Relaxed structures from a DFT study of these cases:
- C in place of one Ru atom 1.3 Å below the Al-terminated RuAl(100) surface
- C in place of one Ru atom 4.3 Å below the Al-terminated RuAl(100) surface

They can include metastable forms, forms that only their symmetry keeps from distorting, and reference structures, such as a clean host or a free molecule. Many lattices were held, and may come from another functional. Learned potentials proposed many of the starting structures, and made any amorphous part.

A slab (40 Al, 1 C and 31 Ru atoms), relaxed in rev-vdW-DF2 with the first 24 atoms held:
72
Lattice="8.4615 0 0 0 8.4615 0 0 0 25.5" pbc="T T F"
Al 0 0 5.5
Al 4.231 0 5.5
Al 2.115 2.115 5.5
Al 6.346 2.115 5.5
Al 0 4.231 5.5
Al 4.231 4.231 5.5
Al 2.115 6.346 5.5
Al 6.346 6.346 5.5
Ru 2.115 0 6.996
Ru 6.346 0 6.996
Ru 0 2.115 6.996
Ru 4.231 2.115 6.996
Ru 2.115 4.231 6.996
Ru 6.346 4.231 6.996
Ru 0 6.346 6.996
Ru 4.231 6.346 6.996
Al 0 0 8.492
Al 4.231 0 8.492
Al 2.115 2.115 8.492
Al 6.346 2.115 8.492
Al 0 4.231 8.492
Al 4.231 4.231 8.492
Al 2.115 6.346 8.492
Al 6.346 6.346 8.492
Ru 2.115 0 9.978
Ru 6.346 0 9.987
Ru 4.233 2.117 9.985
Ru 8.46 2.117 9.985
Ru 2.115 4.231 9.987
Ru 6.346 4.231 9.986
Ru 4.232 6.344 9.986
Ru 8.46 6.344 9.986
Al 0 0 11.466
Al 4.231 0 11.466
Al 2.116 2.115 11.465
Al 6.346 2.128 11.481
Al 4.243 4.231 11.481
Al 8.449 4.231 11.481
Al 2.115 6.346 11.466
Al 6.346 6.334 11.481
Ru 6.346 0 12.943
Ru 2.115 4.231 12.943
Ru 2.116 0 12.966
Ru 0.016 2.1 12.971
Ru 4.216 2.1 12.971
Ru 6.346 4.231 12.998
Ru 0.015 6.361 12.971
Ru 4.216 6.362 12.971
Al 6.346 2.09 14.428
Al 0.026 4.231 14.428
Al 4.206 4.231 14.428
Al 6.346 6.372 14.428
Al 4.255 0 14.457
Al 8.438 0.001 14.456
Al 2.116 2.14 14.457
Al 2.115 6.322 14.456
Ru 4.242 2.127 15.94
Ru 8.451 2.127 15.94
Ru 4.242 6.336 15.94
Ru 8.451 6.336 15.94
Ru 6.346 4.232 16.031
Ru 6.346 0.001 16.081
Ru 2.116 4.231 16.08
Al 0.237 0.001 17.235
Al 3.996 0.001 17.235
Al 2.116 1.88 17.235
Al 2.116 6.584 17.234
Al 6.347 2.105 17.277
Al 0.012 4.232 17.277
Al 4.219 4.232 17.277
Al 6.347 6.358 17.277
C 2.116 0.001 17.986

A slab (40 Al, 1 C and 31 Ru atoms), relaxed in rev-vdW-DF2 with the first 24 atoms held:
72
Lattice="8.4615 0 0 0 8.4615 0 0 0 25.5" pbc="T T F"
Al 0 0 5.5
Al 4.231 0 5.5
Al 2.115 2.115 5.5
Al 6.346 2.115 5.5
Al 0 4.231 5.5
Al 4.231 4.231 5.5
Al 2.115 6.346 5.5
Al 6.346 6.346 5.5
Ru 2.115 0 6.996
Ru 6.346 0 6.996
Ru 0 2.115 6.996
Ru 4.231 2.115 6.996
Ru 2.115 4.231 6.996
Ru 6.346 4.231 6.996
Ru 0 6.346 6.996
Ru 4.231 6.346 6.996
Al 0 0 8.492
Al 4.231 0 8.492
Al 2.115 2.115 8.492
Al 6.346 2.115 8.492
Al 0 4.231 8.492
Al 4.231 4.231 8.492
Al 2.115 6.346 8.492
Al 6.346 6.346 8.492
Ru 6.361 0.03 9.974
Ru 0.006 2.081 9.963
Ru 4.249 2.133 9.994
Ru 2.146 4.245 9.974
Ru 6.362 4.246 10.015
Ru 4.196 6.352 9.963
Ru 2.071 8.417 10.011
Ru 8.388 6.273 10.142
C 7.362 5.246 11.429
Al 4.182 0.048 11.496
Al 8.444 0.021 11.526
Al 2.164 2.066 11.496
Al 6.363 2.1 11.489
Al 0.317 3.947 11.541
Al 4.215 4.248 11.489
Al 2.136 6.329 11.526
Al 6.063 6.663 11.541
Ru 6.448 4.333 12.89
Ru 4.272 2.157 13.022
Ru 2.096 8.442 13.016
Ru 6.336 0.084 13.064
Ru 0.002 2.081 13.061
Ru 2.199 4.221 13.064
Ru 4.197 6.349 13.061
Al 4.212 0.022 14.51
Al 2.136 2.097 14.51
Al 6.356 2.153 14.525
Al 0.041 4.236 14.482
Al 4.268 4.242 14.525
Al 2.091 6.359 14.509
Al 6.351 6.387 14.481
Al 0.013 8.437 14.51
Ru 6.374 4.259 15.995
Ru 6.357 0.007 16.06
Ru 0.011 2.124 16.069
Ru 4.244 2.129 16.085
Ru 2.123 4.243 16.06
Ru 0.001 6.347 16.056
Ru 4.239 6.358 16.069
Ru 2.112 8.459 16.074
Al -0.001 0.013 17.326
Al 4.241 0.008 17.321
Al 2.123 2.126 17.321
Al 6.365 2.141 17.311
Al 0.006 4.23 17.314
Al 4.257 4.251 17.311
Al 2.128 6.346 17.326
Al 6.345 6.353 17.314

A slab (40 Al, 1 C and 31 Ru atoms), relaxed in rev-vdW-DF2 with the first 24 atoms held:
72
Lattice="8.4615 0 0 0 8.4615 0 0 0 25.5" pbc="T T F"
Al 0 0 5.5
Al 4.231 0 5.5
Al 2.115 2.115 5.5
Al 6.346 2.115 5.5
Al 0 4.231 5.5
Al 4.231 4.231 5.5
Al 2.115 6.346 5.5
Al 6.346 6.346 5.5
Ru 2.115 0 6.996
Ru 6.346 0 6.996
Ru 0 2.115 6.996
Ru 4.231 2.115 6.996
Ru 2.115 4.231 6.996
Ru 6.346 4.231 6.996
Ru 0 6.346 6.996
Ru 4.231 6.346 6.996
Al 0 0 8.492
Al 4.231 0 8.492
Al 2.115 2.115 8.492
Al 6.346 2.115 8.492
Al 0 4.231 8.492
Al 4.231 4.231 8.492
Al 2.115 6.346 8.492
Al 6.346 6.346 8.492
Ru 2.104 0.001 10.024
Ru 6.353 0.043 10.003
Ru 0.004 2.116 10.012
Ru 4.223 2.115 10.007
Ru 2.104 4.23 10.024
Ru 6.353 4.188 10.003
Ru 0.057 6.346 9.951
Ru 4.184 6.346 9.987
Al 6.386 6.346 11.131
Al 0.011 0.001 11.518
Al 4.206 0.016 11.496
Al 2.107 2.116 11.546
Al 6.342 2.115 11.513
Al 0.01 4.231 11.518
Al 4.207 4.214 11.496
Al 2.084 6.346 11.525
Ru 4.29 2.115 13.047
Ru 8.396 2.116 13.048
Ru 2.107 4.26 13.049
Ru 4.208 6.346 13.05
C 6.174 6.346 13.043
Ru 6.357 8.295 13.05
Ru 2.107 8.433 13.049
Ru 6.357 4.398 13.05
Al 2.098 2.116 14.522
Al 4.21 0.008 14.566
Al 6.35 2.116 14.572
Al 0.012 4.242 14.569
Al 4.21 4.223 14.566
Al 2.055 6.346 14.578
Al 0.012 8.45 14.569
Al 6.448 6.346 14.941
Ru 4.235 2.116 16.096
Ru 8.457 2.116 16.119
Ru 2.104 4.247 16.106
Ru 2.104 8.446 16.106
Ru 6.358 0.013 16.155
Ru 6.358 4.218 16.156
Ru 4.23 6.346 16.161
Ru 0.019 6.346 16.34
Al 2.124 2.115 17.348
Al 4.217 0.02 17.379
Al 0.016 0.056 17.432
Al 6.338 2.115 17.405
Al 0.016 4.174 17.433
Al 4.217 4.211 17.379
Al 2.173 6.346 17.444
Al 6.305 6.346 17.528
